Relaxed structures: Cu3Au(111) on CaWO4(001) (scheelite structure)

The metal film is strained to fit the substrate, and the learned potential PET-MAD placed it. DFT then relaxed the substrate's upper half and the film's two nearest planes, with the rest of the film rigid.

The interface (24 Au, 20 Ca, 72 Cu, 80 O and 20 W atoms), relaxed in r2SCAN+rVV10:
216
Lattice="5.2165 0 0 0 26.0827 0 0 0 30.3968" pbc="T T F"
O 4.069 0.885 5.5
O 1.153 4.341 5.501
O 4.069 6.101 5.5
O 1.153 9.557 5.501
O 4.069 11.318 5.5
O 1.153 14.774 5.501
O 4.069 16.535 5.5
O 1.153 19.99 5.501
O 4.069 21.751 5.5
O 1.153 25.207 5.501
W 0.002 0.004 6.503
Ca 2.61 2.612 6.505
W 0.002 5.221 6.503
Ca 2.61 7.829 6.505
W 0.002 10.437 6.503
Ca 2.61 13.045 6.505
W 0.002 15.654 6.503
Ca 2.61 18.262 6.505
W 0.002 20.87 6.503
Ca 2.61 23.478 6.505
O 0.915 1.295 7.402
O 4.304 3.931 7.402
O 0.915 6.512 7.402
O 4.304 9.147 7.402
O 0.915 11.728 7.402
O 4.304 14.364 7.402
O 0.915 16.945 7.402
O 4.304 19.58 7.402
O 0.915 22.161 7.402
O 4.304 24.797 7.402
O 3.473 1.25 8.287
O 1.745 3.975 8.285
O 3.473 6.466 8.287
O 1.745 9.191 8.285
O 3.473 11.683 8.287
O 1.745 14.408 8.285
O 3.473 16.899 8.287
O 1.745 19.624 8.285
O 3.473 22.116 8.287
O 1.745 24.841 8.285
W 2.61 0.003 9.245
Ca 0.001 2.611 9.237
W 2.61 5.219 9.245
Ca 0.001 7.827 9.237
W 2.61 10.436 9.245
Ca 0.001 13.044 9.237
W 2.61 15.652 9.245
Ca 0.001 18.26 9.237
W 2.61 20.869 9.245
Ca 0.001 23.477 9.237
O 1.349 0.814 10.221
O 3.867 4.403 10.221
O 1.349 6.03 10.221
O 3.867 9.62 10.221
O 1.349 11.247 10.221
O 3.867 14.836 10.221
O 1.349 16.463 10.221
O 3.867 20.053 10.221
O 1.349 21.68 10.221
O 3.867 25.269 10.221
O 3.841 1.796 11.12
O 1.396 3.436 11.121
O 3.859 7.012 11.114
O 1.379 8.656 11.116
O 3.832 12.21 11.114
O 1.362 13.854 11.118
O 3.828 17.435 11.127
O 1.384 19.075 11.11
O 3.834 22.652 11.09
O 1.381 24.298 11.103
Ca 0.001 0.009 12.072
W 2.619 2.616 12.128
Ca 0.011 5.224 12.076
W 2.622 7.837 12.102
Ca 5.215 10.435 12.089
W 2.598 13.031 12.108
Ca 5.213 15.648 12.078
W 2.606 18.265 12.127
Ca 0.008 20.863 12.061
W 2.613 23.475 12.097
O 1.71 22.243 13.048
O 3.506 24.718 13.043
O 1.709 1.375 13.054
O 3.521 3.851 13.089
O 1.744 6.601 13.059
O 3.491 9.054 13.096
O 1.718 11.814 13.097
O 3.484 14.272 13.053
O 1.717 17.016 13.082
O 3.531 19.493 13.054
O 4.275 22.179 13.844
O 4.258 1.352 13.904
O 0.944 3.924 13.896
O 4.343 6.511 13.93
O 0.9 9.163 13.928
O 4.3 11.715 13.915
O 0.891 14.349 13.929
O 4.306 16.944 13.925
O 0.996 19.513 13.871
O 0.931 24.784 13.886
W 5.207 23.471 14.721
W 5.193 2.655 14.763
W 0.035 7.825 14.793
W 5.184 13.04 14.785
W 0.074 18.22 14.761
Ca 2.602 0.007 14.883
Ca 2.631 5.239 14.9
Ca 2.605 15.63 14.887
Ca 2.633 20.865 14.881
Ca 2.604 10.435 14.954
O 1.12 22.58 15.744
O 4.046 24.323 15.743
O 1.115 1.77 15.766
O 1.258 7.025 15.779
O 3.972 13.854 15.772
O 1.19 17.353 15.839
O 4.182 19.137 15.77
O 4.107 3.548 15.852
O 4.103 8.609 15.893
O 1.094 12.23 15.886
Cu 3.957 3.936 18.122
Cu 3.954 8.299 18.172
Au 2.638 10.473 18.247
Cu 1.349 12.66 18.199
Cu 1.325 17.024 18.183
Au 2.677 1.755 18.271
Au 0.037 6.101 18.293
Cu 1.313 8.316 18.346
Au 0.04 14.845 18.274
Au 2.624 19.201 18.261
Cu 1.362 21.37 18.338
Cu 3.992 25.703 18.337
Cu 0.068 1.731 18.371
Cu 1.412 3.963 18.367
Cu 2.657 6.072 18.386
Cu 0.03 10.443 18.374
Cu 3.898 12.671 18.361
Cu 2.639 14.818 18.379
Cu 3.965 17.027 18.386
Cu 0.015 19.182 18.359
Cu 3.893 21.383 18.393
Au 0.04 23.523 18.366
Cu 2.648 23.511 18.37
Cu 1.336 25.693 18.378
Cu 1.358 1.132 20.526
Cu 3.953 1.124 20.514
Au 0.032 3.299 20.486
Cu 2.659 3.3 20.475
Cu 1.334 5.478 20.533
Cu 3.959 5.464 20.513
Au 2.661 7.645 20.493
Cu 0.035 7.657 20.461
Cu 1.356 9.816 20.518
Cu 3.95 9.815 20.503
Au 0.048 11.987 20.498
Cu 2.644 11.989 20.483
Cu 1.341 14.145 20.489
Cu 3.956 14.161 20.515
Cu 0.035 16.329 20.495
Au 2.626 16.334 20.517
Cu 1.325 18.489 20.473
Cu 3.936 18.502 20.505
Au 0.034 20.673 20.529
Cu 2.637 20.655 20.527
Cu 1.352 22.843 20.53
Cu 3.951 22.847 20.535
Cu 0.047 25.033 20.524
Au 2.658 25.026 20.536
Au 0.04 0.418 22.688
Cu 2.648 0.418 22.688
Cu 1.344 2.591 22.688
Cu 3.952 2.591 22.688
Cu 0.04 4.765 22.688
Au 2.648 4.765 22.688
Cu 1.344 6.938 22.688
Cu 3.952 6.938 22.688
Au 0.04 9.112 22.688
Cu 2.648 9.112 22.688
Cu 1.344 11.285 22.688
Cu 3.952 11.285 22.688
Cu 0.04 13.459 22.688
Au 2.648 13.459 22.688
Cu 1.344 15.632 22.688
Cu 3.952 15.632 22.688
Au 0.04 17.806 22.688
Cu 2.648 17.806 22.688
Cu 1.344 19.98 22.688
Cu 3.952 19.98 22.688
Cu 0.04 22.153 22.688
Au 2.648 22.153 22.688
Cu 1.344 24.327 22.688
Cu 3.952 24.327 22.688
Cu 0.04 1.867 24.834
Au 2.648 1.867 24.834
Cu 1.344 4.04 24.834
Cu 3.952 4.04 24.834
Au 0.04 6.214 24.834
Cu 2.648 6.214 24.834
Cu 1.344 8.387 24.834
Cu 3.952 8.387 24.834
Cu 0.04 10.561 24.834
Au 2.648 10.561 24.834
Cu 1.344 12.734 24.834
Cu 3.952 12.734 24.834
Au 0.04 14.908 24.834
Cu 2.648 14.908 24.834
Cu 1.344 17.081 24.834
Cu 3.952 17.081 24.834
Cu 0.04 19.255 24.834
Au 2.648 19.255 24.834
Cu 1.344 21.429 24.834
Cu 3.952 21.429 24.834
Au 0.04 23.602 24.834
Cu 2.648 23.602 24.834
Cu 1.344 25.776 24.834
Cu 3.952 25.776 24.834

The substrate's slab alone (20 Ca, 80 O and 20 W atoms), relaxed in r2SCAN+rVV10:
120
Lattice="5.2165 0 0 0 26.0827 0 0 0 30.3968" pbc="T T F"
O 4.069 0.885 5.5
O 1.153 4.341 5.501
O 4.069 6.101 5.5
O 1.153 9.557 5.501
O 4.069 11.318 5.5
O 1.153 14.774 5.501
O 4.069 16.535 5.5
O 1.153 19.99 5.501
O 4.069 21.751 5.5
O 1.153 25.207 5.501
W 0.002 0.004 6.503
Ca 2.61 2.612 6.505
W 0.002 5.221 6.503
Ca 2.61 7.829 6.505
W 0.002 10.437 6.503
Ca 2.61 13.045 6.505
W 0.002 15.654 6.503
Ca 2.61 18.262 6.505
W 0.002 20.87 6.503
Ca 2.61 23.478 6.505
O 0.915 1.295 7.402
O 4.304 3.931 7.402
O 0.915 6.512 7.402
O 4.304 9.147 7.402
O 0.915 11.728 7.402
O 4.304 14.364 7.402
O 0.915 16.945 7.402
O 4.304 19.58 7.402
O 0.915 22.161 7.402
O 4.304 24.797 7.402
O 3.473 1.25 8.287
O 1.745 3.975 8.285
O 3.473 6.466 8.287
O 1.745 9.191 8.285
O 3.473 11.683 8.287
O 1.745 14.408 8.285
O 3.473 16.899 8.287
O 1.745 19.624 8.285
O 3.473 22.116 8.287
O 1.745 24.841 8.285
W 2.61 0.003 9.245
Ca 0.001 2.611 9.237
W 2.61 5.219 9.245
Ca 0.001 7.827 9.237
W 2.61 10.436 9.245
Ca 0.001 13.044 9.237
W 2.61 15.652 9.245
Ca 0.001 18.26 9.237
W 2.61 20.869 9.245
Ca 0.001 23.477 9.237
O 1.349 0.814 10.221
O 3.867 4.403 10.221
O 1.349 6.03 10.221
O 3.867 9.62 10.221
O 1.349 11.247 10.221
O 3.867 14.836 10.221
O 1.349 16.463 10.221
O 3.867 20.053 10.221
O 1.349 21.68 10.221
O 3.867 25.269 10.221
O 3.843 1.789 11.101
O 1.375 3.428 11.101
O 3.843 7.005 11.101
O 1.375 8.645 11.101
O 3.843 12.222 11.101
O 1.375 13.861 11.101
O 3.843 17.438 11.101
O 1.375 19.078 11.101
O 3.843 22.655 11.101
O 1.375 24.294 11.101
Ca 0.001 0.001 12.074
W 2.609 2.609 12.097
Ca 0.001 5.217 12.074
W 2.609 7.825 12.097
Ca 0.001 10.434 12.074
W 2.609 13.042 12.097
Ca 0.001 15.65 12.074
W 2.609 18.258 12.097
Ca 0.001 20.867 12.074
W 2.609 23.475 12.097
O 1.727 1.36 13.041
O 3.492 3.858 13.04
O 1.727 6.576 13.041
O 3.492 9.075 13.04
O 1.727 11.793 13.041
O 3.492 14.291 13.04
O 1.727 17.01 13.041
O 3.492 19.508 13.04
O 1.727 22.226 13.041
O 3.492 24.725 13.04
O 4.29 1.326 13.908
O 0.93 3.892 13.908
O 4.29 6.543 13.908
O 0.93 9.108 13.908
O 4.29 11.759 13.908
O 0.93 14.325 13.908
O 4.29 16.976 13.908
O 0.93 19.542 13.908
O 4.29 22.192 13.908
O 0.93 24.758 13.908
Ca 2.611 0 14.812
W 0.003 2.608 14.805
Ca 2.611 5.217 14.812
W 0.003 7.825 14.805
Ca 2.611 10.433 14.812
W 0.003 13.041 14.805
Ca 2.611 15.65 14.812
W 0.003 18.258 14.805
Ca 2.611 20.867 14.812
W 0.003 23.475 14.805
O 1.143 1.72 15.811
O 4.08 3.496 15.812
O 1.143 6.937 15.811
O 4.08 8.713 15.812
O 1.143 12.154 15.811
O 4.08 13.929 15.812
O 1.143 17.37 15.811
O 4.08 19.146 15.812
O 1.143 22.587 15.811
O 4.08 24.363 15.812

The strained film alone (24 Au and 72 Cu atoms), relaxed in r2SCAN+rVV10:
96
Lattice="5.2165 0 0 0 26.0827 0 0 0 30.3968" pbc="T T F"
Au 2.753 1.728 17.921
Au 0.145 6.075 17.921
Au 2.753 10.422 17.921
Au 0.145 14.769 17.921
Au 2.753 19.117 17.921
Au 0.145 23.464 17.921
Cu 0.145 1.711 18.028
Cu 1.481 3.919 18.028
Cu 4.026 3.919 18.028
Cu 2.753 6.058 18.028
Cu 1.418 8.266 18.028
Cu 4.089 8.266 18.028
Cu 0.145 10.405 18.028
Cu 1.481 12.613 18.028
Cu 4.026 12.613 18.028
Cu 2.753 14.752 18.028
Cu 1.418 16.96 18.028
Cu 4.089 16.961 18.028
Cu 0.145 19.1 18.028
Cu 1.481 21.308 18.028
Cu 4.026 21.307 18.028
Cu 2.753 23.447 18.028
Cu 1.418 25.654 18.028
Cu 4.089 25.655 18.028
Cu 1.455 1.038 20.174
Cu 4.053 1.038 20.175
Au 0.146 3.21 20.199
Cu 2.754 3.203 20.178
Cu 1.445 5.385 20.175
Cu 4.063 5.385 20.174
Cu 0.146 7.55 20.178
Au 2.754 7.557 20.199
Cu 1.455 9.732 20.174
Cu 4.053 9.732 20.175
Au 0.146 11.904 20.199
Cu 2.754 11.897 20.178
Cu 1.445 14.079 20.175
Cu 4.063 14.079 20.174
Cu 0.146 16.244 20.178
Au 2.754 16.251 20.199
Cu 1.455 18.426 20.174
Cu 4.053 18.426 20.175
Au 0.146 20.598 20.199
Cu 2.754 20.592 20.178
Cu 1.445 22.773 20.175
Cu 4.063 22.774 20.174
Cu 0.146 24.939 20.178
Au 2.754 24.945 20.199
Au 0.148 0.344 22.359
Cu 2.756 0.344 22.359
Cu 1.452 2.517 22.359
Cu 4.06 2.517 22.359
Cu 0.148 4.691 22.359
Au 2.756 4.691 22.359
Cu 1.452 6.864 22.359
Cu 4.06 6.864 22.359
Au 0.148 9.038 22.359
Cu 2.756 9.038 22.359
Cu 1.452 11.211 22.359
Cu 4.06 11.211 22.359
Cu 0.148 13.385 22.359
Au 2.756 13.385 22.359
Cu 1.452 15.559 22.359
Cu 4.06 15.559 22.359
Au 0.148 17.732 22.359
Cu 2.756 17.732 22.359
Cu 1.452 19.906 22.359
Cu 4.06 19.906 22.359
Cu 0.148 22.079 22.359
Au 2.756 22.079 22.359
Cu 1.452 24.253 22.359
Cu 4.06 24.253 22.359
Cu 0.148 1.793 24.505
Au 2.756 1.793 24.505
Cu 1.452 3.966 24.505
Cu 4.06 3.966 24.505
Au 0.148 6.14 24.505
Cu 2.756 6.14 24.505
Cu 1.452 8.313 24.505
Cu 4.06 8.313 24.505
Cu 0.148 10.487 24.505
Au 2.756 10.487 24.505
Cu 1.452 12.66 24.505
Cu 4.06 12.66 24.505
Au 0.148 14.834 24.505
Cu 2.756 14.834 24.505
Cu 1.452 17.008 24.505
Cu 4.06 17.008 24.505
Cu 0.148 19.181 24.505
Au 2.756 19.181 24.505
Cu 1.452 21.355 24.505
Cu 4.06 21.355 24.505
Au 0.148 23.528 24.505
Cu 2.756 23.528 24.505
Cu 1.452 25.702 24.505
Cu 4.06 25.702 24.505
